Relaxed structures from a DFT study of the aqueous equilibrium [Cd(NO3)(H2O)5]⁺ ⇌ [Cd(NO3)(OH)(H2O)4] + H⁺; ligand, in any protonation state: nitrate

They can include metastable forms and fragments. Learned potentials proposed many of the starting structures.

A dissolved species (1 Cd, 10 H, 1 N and 8 O atoms, charge +1, singlet), relaxed in B3LYP-D4 in a continuum of water:
20
pbc="F F F"
Cd -0.246 0.144 -0.119
O 1.698 -1.193 -0.101
N 2.45 -1.438 0.891
O 2.288 -0.825 1.968
O 3.34 -2.289 0.773
O 0.894 1.58 -1.572
O -1.282 -1.37 1.328
O -1.009 -1.184 -1.875
O -2.097 1.553 -0.311
O 0.511 1.266 1.766
H 1.342 1.103 -2.289
H -1.102 -0.678 -2.699
H 0.925 2.116 1.543
H -2.701 1.28 -1.022
H -2.202 -1.558 1.079
H -0.385 -1.898 -2.088
H 0.294 2.201 -2.017
H -2.641 1.554 0.494
H -1.329 -1.028 2.236
H 1.25 0.665 2.014

A dissolved species (1 Cd, 8 H, 1 N and 7 O atoms, charge +1, singlet), relaxed in B3LYP-D4 in a continuum of water:
17
pbc="F F F"
Cd 0.006 0.072 0.039
O 3.216 -1.96 -1.394
N 2.251 -1.336 -0.963
O 1.119 -1.889 -0.827
O 2.344 -0.119 -0.636
O 0.038 2.259 0.75
O -0.463 0.801 -2.106
O 0.62 -0.578 2.172
O -2.114 -0.78 0.311
H -0.297 2.874 0.076
H -0.512 2.417 1.536
H -1.397 1.037 -2.229
H -0.283 0.116 -2.771
H 0.737 -1.54 2.246
H -0.037 -0.349 2.849
H -2.771 -0.355 -0.266
H -2.456 -0.671 1.214

A dissolved species (1 Cd, 6 H, 1 N and 6 O atoms, charge +1, singlet), relaxed in B3LYP-D4 in a continuum of water:
14
pbc="F F F"
Cd 0.105 0.05 0.011
O -1.276 1.329 -1.392
N -2.032 0.369 -1.746
O -1.773 -0.769 -1.258
O -2.961 0.544 -2.521
O -0.734 -0.568 2.007
O 1.476 1.767 0.536
O 1.608 -1.342 -0.919
H 2.002 1.615 1.34
H -0.058 -0.807 2.664
H 1.449 -2.281 -0.726
H 0.997 2.598 0.693
H -1.328 -1.336 1.951
H 2.523 -1.168 -0.64

A dissolved species (1 Cd, 8 H, 1 N and 7 O atoms, charge +1, singlet), relaxed in B3LYP-D4 in a continuum of water:
17
pbc="F F F"
Cd 0.05 0.046 -0.032
O -0.002 0.026 2.391
N -1.243 0.255 2.477
O -1.885 0.383 1.394
O -1.802 0.349 3.566
O -0.406 -2.225 -0.02
O -0.967 0.441 -2.058
O 0.57 2.295 0.099
O 2.253 -0.476 -0.436
H 2.379 -1.394 -0.73
H -1.295 -2.418 0.322
H 1.221 2.481 0.795
H -1.736 -0.135 -2.206
H 0.961 2.648 -0.717
H -0.377 0.275 -2.812
H 2.661 0.073 -1.126
H -0.382 -2.623 -0.906

A dissolved species (1 Cd, 8 H, 1 N and 7 O atoms, charge +1, singlet), relaxed in B3LYP-D4 in a continuum of water:
17
pbc="F F F"
Cd -0.018 0.118 -0.011
O 0.477 -2.137 0.743
N 1.247 -2.408 -0.224
O 1.423 -1.508 -1.095
O 1.8 -3.501 -0.312
O -1.409 0.702 1.722
O -1.774 -0.685 -1.286
O 0.254 1.876 -1.465
O 1.754 0.979 1.204
H -1.932 -1.632 -1.13
H 0.223 2.743 -1.027
H 2.545 1.105 0.653
H -2.348 0.721 1.469
H -0.436 1.912 -2.149
H -2.619 -0.25 -1.087
H 2.036 0.38 1.916
H -1.222 1.585 2.08

A dissolved species (1 Cd, 10 H, 1 N and 8 O atoms, charge +1, singlet), relaxed in B3LYP-D4 in a continuum of water:
20
pbc="F F F"
Cd 0.018 -0.052 0.025
O 1.219 1.996 -0.814
N 0.525 2.813 -0.149
O -0.389 2.341 0.583
O 0.73 4.027 -0.212
O 1.71 -0.078 1.62
O 1.35 -0.89 -1.745
O -1.525 -0.172 1.818
O -0.274 -2.401 0.221
O -1.633 0.279 -1.581
H 1.851 -0.174 -2.168
H -1.91 -0.55 -2.004
H -1.06 -2.644 0.738
H -2.324 -0.68 1.599
H 2.583 0.107 1.237
H 1.797 -0.947 2.046
H -0.399 -2.826 -0.643
H -1.849 0.711 2.062
H 2.024 -1.516 -1.432
H -2.445 0.654 -1.202

A dissolved species (1 Cd, 10 H, 1 N and 8 O atoms, charge +1, singlet), relaxed in B3LYP-D4 in a continuum of water:
20
pbc="F F F"
Cd 0.003 -0.106 0.011
O 2.455 0.108 0.547
N 2.282 0.298 1.78
O 1.094 0.306 2.21
O 3.236 0.47 2.543
O 1.091 -0.476 -2.051
O -1.805 0.053 1.529
O -1.839 -0.523 -1.431
O 0.011 2.202 -0.315
O 0.259 -2.367 0.503
H 0.625 -0.095 -2.813
H 1.976 -0.077 -2.068
H -2.549 0.576 1.188
H -1.538 0.499 2.35
H -2.68 -0.192 -1.076
H -1.744 -0.092 -2.296
H 0.145 2.443 -1.246
H -0.837 2.608 -0.069
H -0.495 -2.723 1.003
H 0.308 -2.911 -0.3

A dissolved species (1 Cd, 10 H, 1 N and 8 O atoms, charge +1, singlet), relaxed in B3LYP-D4 in a continuum of water:
20
pbc="F F F"
Cd 0.173 0.271 -0.129
O -1.083 -0.631 1.66
N -1.932 -1.573 1.631
O -2.171 -2.172 0.559
O -2.517 -1.887 2.675
O -0.521 -1.463 -1.508
O 2 -0.926 0.707
O 0.706 2.005 1.326
O -1.739 1.434 -0.799
O 1.425 1.224 -1.85
H -1.153 -1.899 -0.89
H 0.187 -2.11 -1.661
H 2.565 -1.274 -0.003
H 1.713 -1.708 1.207
H 1.558 1.864 1.771
H 0.795 2.858 0.871
H -2.281 1.715 -0.044
H -1.535 2.253 -1.282
H 1.456 0.657 -2.639
H 2.354 1.364 -1.602

A dissolved species with 12 outer waters (1 Cd, 34 H, 1 N and 20 O atoms, charge +1, singlet), relaxed in B3LYP-D4 in a continuum of water:
56
pbc="F F F"
Cd 0.366 0.723 -0.429
O 1.466 2.932 -0.83
N 0.818 3.701 -0.069
O -0.094 3.192 0.632
O 1.074 4.907 -0.016
O 1.987 0.668 1.229
O 2.078 0.123 -2.003
O -1.235 0.303 1.262
O -0.005 -1.614 -0.733
O -1.107 1.485 -1.966
H 2.482 0.919 -2.432
H -1.36 0.806 -2.643
H -0.907 -1.888 -0.442
H -1.796 -0.468 1.008
H 2.749 0.171 0.852
H 1.643 0.095 1.948
H 0.102 -1.854 -1.681
H -1.858 1.028 1.519
H 2.781 -0.294 -1.452
H -1.955 1.802 -1.554
O 0.656 -1.708 -3.386
H 1.318 -1.05 -3.056
H 1.147 -2.377 -3.886
O -1.704 -0.409 -3.816
H -0.861 -0.922 -3.808
H -1.768 -0.035 -4.707
O 3.683 -1.048 -0.103
H 4.62 -1.281 -0.03
H 3.167 -1.793 0.294
O -1.231 -3.318 2.718
H -0.614 -2.578 2.9
H -0.648 -4.038 2.382
O 0.642 -5.124 1.693
H 0.349 -5.59 0.895
H 1.143 -4.339 1.363
O -3.033 2.244 1.875
H -3.759 2.025 2.479
H -2.639 3.094 2.202
O 0.475 -0.996 2.941
H 0.488 -0.698 3.863
H -0.224 -0.461 2.487
O -2.32 -2.098 0.573
H -3.212 -2.385 0.329
H -2.034 -2.644 1.355
O -3.382 2.436 -0.853
H -4.161 1.923 -1.114
H -3.339 2.359 0.13
O 1.803 -2.719 0.984
H 1.152 -2.389 0.314
H 1.546 -2.226 1.788
O -1.703 4.543 2.437
H -0.998 4.227 1.829
H -1.282 4.596 3.308
O 2.972 2.45 -3.117
H 2.593 2.974 -2.385
H 3.927 2.615 -3.079

A dissolved species with 12 outer waters (1 Cd, 34 H, 1 N and 20 O atoms, charge +1, singlet), relaxed in B3LYP-D4 in a continuum of water:
56
pbc="F F F"
Cd -0.045 -0.489 0.325
O 1.73 -1.64 1.342
N 1.928 -1.483 2.596
O 1.167 -0.751 3.24
O 2.881 -2.072 3.123
O 1.629 0.164 -1.195
O -1.372 -1.712 1.805
O -0.754 -1.993 -1.33
O -2.136 0.581 -0.21
O 0.43 1.651 1.168
H 1.659 -0.332 -2.059
H -0.898 -1.494 -2.174
H 0.524 2.202 0.356
H -2.782 -0.158 -0.224
H -2.185 -1.915 1.298
H -0.049 -2.655 -1.544
H 1.427 1.105 -1.413
H -2.338 1.135 0.585
H -1.67 -1.15 2.568
H 1.323 1.683 1.609
O -1.05 -0.558 -3.644
H -1.293 0.359 -3.362
H -1.724 -0.834 -4.283
O 0.701 2.727 -1.362
H -0.136 2.591 -1.87
H 1.111 3.536 -1.703
O -2.12 2.025 2.077
H -2.436 2.945 2.239
H -1.151 2.077 1.91
O -2.178 -0.068 3.809
H -3.081 -0.252 4.108
H -2.246 0.758 3.267
O 1.323 -3.581 -2.061
H 2.041 -3.614 -1.374
H 1.213 -4.485 -2.39
O -3.092 4.556 2.565
H -2.989 5.168 1.819
H -2.635 4.992 3.302
O 2.912 1.702 2.216
H 3.4 1.215 1.504
H 3.286 2.596 2.214
O -1.606 1.864 -2.513
H -1.935 1.459 -1.669
H -2.32 2.433 -2.839
O 3.238 -3.401 -0.166
H 2.784 -2.8 0.467
H 3.425 -4.207 0.339
O 1.653 -1.223 -3.517
H 1.595 -2.125 -3.129
H 0.725 -1.001 -3.746
O -3.26 -1.96 -0.23
H -2.485 -2.233 -0.769
H -4.009 -2.502 -0.518
O 4.013 0.251 0.182
H 3.2 0.188 -0.376
H 4.658 0.728 -0.363

A dissolved species (1 Cd, 7 H, 1 N and 7 O atoms, singlet), relaxed in B3LYP-D4 in a continuum of water:
16
pbc="F F F"
Cd -0.514 -0.233 0.266
O -1.05 1.945 -0.885
N 0.128 2.103 -1.302
O 0.981 1.215 -1.005
O 0.445 3.085 -1.976
O -2.187 -0.916 1.383
O 1.35 -1.66 0.5
O -0.873 -1.16 -1.899
O 0.3 1.154 2.039
H -2.735 -1.466 0.804
H 2.167 -1.222 0.21
H 1.509 -1.895 1.429
H -0.872 -2.131 -1.884
H -0.147 -0.919 -2.499
H 1.234 1.387 1.916
H 0.263 0.713 2.903

A dissolved species (1 Cd, 9 H, 1 N and 8 O atoms, singlet), relaxed in B3LYP-D4 in a continuum of water:
19
pbc="F F F"
Cd 0.467 0.419 0.57
O -1.455 -0.228 -0.864
N -1.542 -1.252 -1.595
O -0.586 -2.068 -1.638
O -2.566 -1.447 -2.262
O 1.645 -0.288 -1.396
O -1.394 0.711 2.024
O 2.153 1.085 1.715
O -0.123 2.468 -0.51
O 0.335 -1.924 1.068
H 1.105 -1.057 -1.67
H 2.516 -0.653 -1.175
H -2.216 0.512 1.547
H -1.485 1.637 2.303
H 1.825 1.448 2.55
H -0.675 2.298 -1.291
H 0.668 2.915 -0.853
H 1.207 -2.286 1.291
H 0.123 -2.288 0.185

A dissolved species (1 Cd, 5 H, 1 N and 6 O atoms, singlet), relaxed in B3LYP-D4 in a continuum of water:
13
pbc="F F F"
Cd 0.076 0.365 0.622
O 1.492 -0.507 -1.005
N 1.717 -1.679 -0.556
O 1.188 -1.995 0.535
O 2.432 -2.456 -1.187
O -0.199 2.201 -0.771
O 0.327 0.757 2.662
O -1.837 -0.657 -0.183
H -0.449 1.953 -1.677
H -0.903 2.8 -0.469
H -0.07 1.62 2.85
H -2.035 -1.482 0.292
H -1.738 -0.92 -1.113

A dissolved species (1 Cd, 9 H, 1 N and 8 O atoms, singlet), relaxed in B3LYP-D4 in a continuum of water:
19
pbc="F F F"
Cd 0.281 0.014 0.498
O -1.365 1.737 -1.95
N -0.158 2.044 -2.127
O 0.727 1.554 -1.373
O 0.168 2.823 -3.032
O -1.246 -0.929 -0.985
O 2.211 0.446 1.347
O -1.457 1.535 0.963
O -0.611 -1.501 2.092
O 2.102 -1.55 -0.463
H -0.822 -1.54 -1.609
H -1.508 -0.149 -1.518
H 2.188 0.268 2.299
H -1.783 1.762 0.07
H -2.206 1.109 1.411
H -1.158 -2.181 1.666
H 0.087 -1.994 2.554
H 2.518 -1.004 0.25
H 2.033 -2.444 -0.093

A dissolved species with 12 outer waters (1 Cd, 31 H, 1 N and 19 O atoms, singlet), relaxed in B3LYP-D4 in a continuum of water:
52
pbc="F F F"
Cd -0.348 -0.234 -0.456
O -1.394 2.354 -1.903
N -0.215 2.364 -2.274
O 0.591 1.478 -1.823
O 0.219 3.211 -3.068
O -0.898 -2.045 0.764
O 1.942 -0.8 -0.091
O -0.307 -1.452 -2.507
O -0.649 1.418 1.12
H -1.54 -1.774 1.436
H 2.465 -0.078 0.358
H 1.896 -1.537 0.568
H -0.868 -2.232 -2.292
H 0.625 -1.768 -2.625
H -0.027 1.324 1.89
H -1.567 1.28 1.455
O 2.358 -1.895 -2.554
H 2.708 -2.794 -2.459
H 2.375 -1.51 -1.643
O -2.76 -0.31 -0.956
H -3.092 0.109 -1.794
H -2.888 -1.27 -1.084
O 1.466 -1.285 4.098
H 2.337 -1.411 4.503
H 1.469 -1.863 3.291
O 2.964 2.785 -1.005
H 2.695 3.71 -0.902
H 2.171 2.334 -1.368
O -3.276 0.748 1.537
H -3.247 0.37 0.626
H -3.92 1.47 1.493
O 1.204 1.23 3.053
H 1.147 1.891 3.782
H 1.296 0.342 3.48
O -3.63 0.726 -3.311
H -2.811 0.544 -3.839
H -4.309 0.147 -3.689
O -2.116 -3.105 -1.275
H -1.665 -2.839 -0.407
H -2.347 -4.042 -1.199
O 1.346 -2.681 1.775
H 1.512 -3.633 1.708
H 0.395 -2.511 1.414
O 1.021 3.174 5.014
H 1.806 3.217 5.583
H 0.285 3.026 5.63
O 3.244 1.16 1.198
H 3.147 1.867 0.518
H 2.55 1.326 1.879
O -1.234 0.197 -4.494
H -0.869 -0.439 -3.83
H -1.258 -0.294 -5.329

A dissolved species with 12 outer waters (1 Cd, 33 H, 1 N and 20 O atoms, singlet), relaxed in B3LYP-D4 in a continuum of water:
55
pbc="F F F"
Cd 0.127 0.332 0.171
O -1.211 1.52 -2.963
N -0.122 2.114 -2.758
O 0.717 1.605 -1.965
O 0.13 3.179 -3.33
O -1.207 -0.747 -1.41
O 1.841 1.188 1.195
O -1.46 2.068 0.236
O -1.12 -0.484 2.068
O 1.371 -1.726 0.147
H -0.693 -1.389 -1.977
H -1.407 0.003 -2.014
H 1.562 1.941 1.751
H -2.334 1.734 -0.093
H -1.602 2.238 1.193
H -1.828 -1.03 1.657
H -0.574 -1.122 2.599
H 1.948 -1.624 0.94
H 0.762 -2.476 0.357
O 3.369 0.792 -2.558
H 3.729 1.021 -1.664
H 2.467 1.167 -2.533
O 0.146 -2.332 -3.088
H -0.004 -3.283 -2.975
H 1.107 -2.193 -2.878
O 2.631 -0.928 2.447
H 3.587 -0.922 2.596
H 2.379 -0.023 2.049
O -0.405 -3.642 0.946
H -0.419 -4.536 0.574
H -1.289 -3.249 0.755
O -1.57 2.014 3.011
H -1.497 1.042 2.842
H -2.339 2.141 3.585
O -3.78 2.616 -2.979
H -4.273 2.305 -3.754
H -2.849 2.361 -3.152
O 0.421 -2.329 3.335
H 1.287 -1.918 3.112
H 0.249 -2.967 2.613
O 4.139 1.479 -0.02
H 3.254 1.391 0.463
H 4.727 0.842 0.411
O 0.854 3.322 2.892
H -0.017 2.89 3.052
H 1.299 3.313 3.752
O -2.637 -2.1 0.451
H -3.571 -2.31 0.307
H -2.322 -1.611 -0.348
O 2.695 -1.876 -2.255
H 2.324 -1.856 -1.342
H 2.967 -0.94 -2.421
O -3.868 1.155 -0.646
H -3.742 0.22 -0.869
H -3.946 1.619 -1.515
